Relaxed structures: Fm-3m Mg2Si(110) on Fm-3m NaI(110)

1 cell of Mg2Si(110) on 1 of NaI(110), with [1-10] along [1-10]; the film is strained by +0.9% and +0.9% in the plane and −0.3% along its normal. The learned potential PET-MAD placed the film on the substrate, for up to three pairs of terminations. DFT then relaxed up to 6 Å on each side of the interface, with the rest of the substrate held and the rest of the film rigid, and the same atoms of each slab alone.

The interface (8 I, 20 Mg, 8 Na and 10 Si atoms), relaxed in r2SCAN+rVV10:
46
Lattice="4.512 0 0 0 6.3809 0 0 0 51.84" pbc="T T F"
I 2.258 0.002 6.691
Na 2.253 3.196 6.95
Na 0.004 0.003 8.882
I 4.511 3.192 9.013
I 2.256 0 11.233
Na 2.256 3.19 11.233
Na 0 0 13.489
I 0 3.19 13.489
I 2.256 0 15.745
Na 2.256 3.19 15.745
Na 4.499 0.002 17.969
I 0.068 3.192 18.032
I 2.227 0.003 20.198
Na 2.488 3.194 20.326
Na 4.332 0.005 22.405
I 0.488 3.196 22.678
Si 3.207 0.007 25.138
Mg 0.965 1.512 25.223
Mg 0.965 4.884 25.224
Si 0.969 3.198 27.333
Mg 3.224 1.59 27.355
Mg 3.224 4.806 27.355
Si 3.225 0.008 29.608
Mg 0.969 1.593 29.586
Mg 0.969 4.803 29.587
Mg 3.223 1.607 31.821
Si 0.966 3.198 31.822
Mg 3.221 4.789 31.822
Si 3.222 0.007 34.049
Mg 0.966 1.599 34.05
Mg 0.967 4.797 34.049
Mg 3.223 1.607 36.276
Si 0.966 3.198 36.277
Mg 3.221 4.789 36.277
Si 3.222 0.007 38.504
Mg 0.966 1.599 38.505
Mg 0.967 4.797 38.504
Mg 3.223 1.607 40.732
Si 0.966 3.198 40.732
Mg 3.221 4.789 40.732
Si 3.223 0.008 43
Mg 0.967 1.625 42.974
Mg 0.967 4.772 42.973
Mg 3.222 1.739 45.083
Mg 3.221 4.649 45.077
Si 0.965 3.198 45.196

The slab of Fm-3m NaI(110) alone (8 I and 8 Na atoms), relaxed in r2SCAN+rVV10:
16
Lattice="4.512 0 0 0 6.3809 0 0 0 30.24" pbc="T T F"
I 2.258 0.002 7.201
Na 2.253 3.196 7.46
Na 0.004 0.003 9.392
I 4.511 3.192 9.523
I 2.256 0 11.743
Na 2.256 3.19 11.743
Na 0 0 13.999
I 0 3.19 13.999
I 2.256 0 16.255
Na 2.256 3.19 16.255
Na 0.002 0 18.459
I 0 3.191 18.512
I 2.261 0.004 20.7
Na 2.256 3.195 20.861
Na 0.007 0.006 22.759
I 4.51 3.194 23.039

The strained slab of Fm-3m Mg2Si(110) alone (20 Mg and 10 Si atoms), relaxed in r2SCAN+rVV10:
30
Lattice="4.512 0 0 0 6.3809 0 0 0 33.6" pbc="T T F"
Si 3.242 0.01 6.779
Mg 0.986 1.459 6.901
Mg 0.987 4.931 6.895
Mg 3.242 1.583 9.005
Si 0.986 3.198 8.975
Mg 3.242 4.82 9.003
Mg 0.985 1.585 11.232
Mg 0.985 4.808 11.23
Si 3.242 0.007 11.262
Mg 3.24 1.607 13.447
Si 0.983 3.198 13.447
Mg 3.238 4.789 13.447
Si 3.239 0.007 15.675
Mg 0.982 1.599 15.675
Mg 0.983 4.797 15.674
Mg 3.24 1.607 17.902
Si 0.983 3.198 17.902
Mg 3.238 4.789 17.903
Si 3.239 0.007 20.13
Mg 0.982 1.599 20.13
Mg 0.983 4.797 20.13
Mg 3.24 1.607 22.357
Si 0.983 3.198 22.358
Mg 3.238 4.789 22.358
Si 3.24 0.008 24.625
Mg 0.984 1.625 24.6
Mg 0.984 4.772 24.598
Mg 3.238 1.739 26.708
Mg 3.238 4.649 26.703
Si 0.982 3.198 26.821
